Relaxed structures: P-6m2 WN(10-10) on P3121 Te(10-10)

6 cells of WN(10-10) on 2 of Te(10-10), with [1-210] along [0001]; the film is strained by +4.6% and +3.1% in the plane and −2.5% along its normal. The learned potential PET-MAD placed the film on the substrate, for up to three pairs of terminations. DFT then relaxed up to 6 Å on each side of the interface, with the rest of the substrate held and the rest of the film rigid, and the same atoms of each slab alone.

The interface (30 N, 36 Te and 30 W atoms), relaxed in r2SCAN+rVV10:
96
Lattice="0 5.9503 0 -8.9331 0 0 0 0 48" pbc="T T F"
Te -6.184 5.838 6.915
Te -1.718 5.838 6.915
Te -7.864 1.902 7.828
Te -3.398 1.902 7.828
Te -6.116 3.876 8.94
Te -1.65 3.876 8.94
Te -8.361 5.936 10.836
Te -3.894 5.936 10.836
Te -5.651 1.983 11.849
Te -1.185 1.983 11.849
Te -8.341 3.967 12.875
Te -3.874 3.967 12.875
Te -6.107 0 14.691
Te -1.641 0 14.691
Te -7.885 1.983 15.717
Te -3.418 1.983 15.717
Te -6.107 3.967 16.744
Te -1.641 3.967 16.744
Te -8.341 0 18.56
Te -3.874 0 18.56
Te -5.651 1.983 19.586
Te -1.185 1.983 19.586
Te -8.341 3.967 20.612
Te -3.874 3.967 20.612
Te -6.107 0 22.428
Te -1.641 0 22.428
Te -7.885 1.983 23.454
Te -3.418 1.983 23.454
Te -6.114 3.976 24.476
Te -1.655 3.963 24.469
Te -8.399 0.024 26.256
Te -3.91 0 26.313
Te -5.713 1.948 27.339
Te -1.237 1.965 27.386
Te -8.374 3.969 28.218
Te -4.113 4.017 28.369
N -6.645 5.756 30.943
N -3.961 2.729 30.987
N -0.398 2.731 30.997
N -6.647 2.777 30.954
N -3.929 5.757 31.006
N -0.422 5.755 31.005
W -8.043 1.257 31.625
W -5.251 1.254 31.618
W -8.037 4.236 31.599
W -5.263 4.234 31.601
W -2.177 2.188 31.664
W -2.174 5.169 31.682
N -6.645 1.247 33.315
N -4.051 1.227 33.287
N -0.308 1.227 33.292
N -6.646 4.226 33.304
N -4.053 4.2 33.272
N -0.307 4.202 33.274
W -2.179 0.569 33.719
W -2.179 3.522 33.69
W -8.075 2.732 34.108
W -5.217 2.732 34.106
W -8.077 5.701 34.108
W -5.216 5.701 34.107
N -6.649 2.776 35.708
N -3.671 2.776 35.708
N -0.693 2.776 35.708
N -6.649 5.751 35.708
N -3.671 5.751 35.708
N -0.693 5.751 35.708
W -8.134 1.29 36.495
W -5.157 1.29 36.495
W -2.179 1.29 36.495
W -8.134 4.265 36.495
W -5.157 4.265 36.495
W -2.179 4.265 36.495
N -6.645 1.292 38.091
N -3.667 1.292 38.091
N -0.69 1.292 38.091
N -6.645 4.267 38.091
N -3.667 4.267 38.091
N -0.69 4.267 38.091
W -8.115 2.78 38.936
W -5.137 2.78 38.936
W -2.159 2.78 38.936
W -8.115 5.755 38.936
W -5.137 5.755 38.936
W -2.159 5.755 38.936
N -6.628 2.781 40.554
N -3.651 2.781 40.554
N -0.673 2.781 40.554
N -6.628 5.756 40.554
N -3.651 5.756 40.554
N -0.673 5.756 40.554
W -8.126 1.291 41.179
W -5.149 1.291 41.179
W -2.171 1.291 41.179
W -8.126 4.266 41.179
W -5.149 4.266 41.179
W -2.171 4.266 41.179

The strained slab of P-6m2 WN(10-10) alone (30 N and 30 W atoms), relaxed in r2SCAN+rVV10:
60
Lattice="0 5.9503 0 -8.9331 0 0 0 0 24" pbc="T T F"
N -6.708 2.883 6.929
N -3.73 2.883 6.929
N -0.752 2.883 6.928
N -6.708 5.858 6.929
N -3.73 5.858 6.929
N -0.753 5.858 6.928
W -8.195 1.397 7.595
W -5.216 1.401 7.595
W -2.239 1.399 7.595
W -8.194 4.372 7.595
W -5.217 4.376 7.595
W -2.239 4.374 7.595
N -6.697 1.404 9.225
N -3.716 1.404 9.226
N -0.74 1.404 9.225
N -6.696 4.379 9.226
N -3.718 4.379 9.225
N -0.741 4.379 9.225
W -8.202 2.895 9.967
W -5.224 2.893 9.966
W -2.246 2.896 9.967
W -8.203 5.87 9.967
W -5.225 5.87 9.966
W -2.247 5.87 9.967
N -6.714 2.89 11.59
N -3.737 2.89 11.59
N -0.759 2.89 11.59
N -6.714 5.865 11.59
N -3.737 5.865 11.59
N -0.759 5.865 11.59
W -8.2 1.403 12.377
W -5.223 1.403 12.377
W -2.245 1.403 12.377
W -8.2 4.379 12.377
W -5.223 4.379 12.377
W -2.245 4.379 12.377
N -6.711 1.405 13.974
N -3.733 1.405 13.974
N -0.755 1.405 13.974
N -6.711 4.38 13.974
N -3.733 4.38 13.974
N -0.755 4.38 13.974
W -8.181 2.893 14.819
W -5.203 2.893 14.819
W -2.225 2.893 14.819
W -8.181 5.868 14.819
W -5.203 5.868 14.819
W -2.225 5.868 14.819
N -6.694 2.894 16.437
N -3.716 2.894 16.437
N -0.739 2.894 16.437
N -6.694 5.869 16.437
N -3.716 5.869 16.437
N -0.739 5.869 16.437
W -8.192 1.404 17.062
W -5.214 1.404 17.062
W -2.237 1.404 17.062
W -8.192 4.38 17.062
W -5.214 4.38 17.062
W -2.237 4.38 17.062
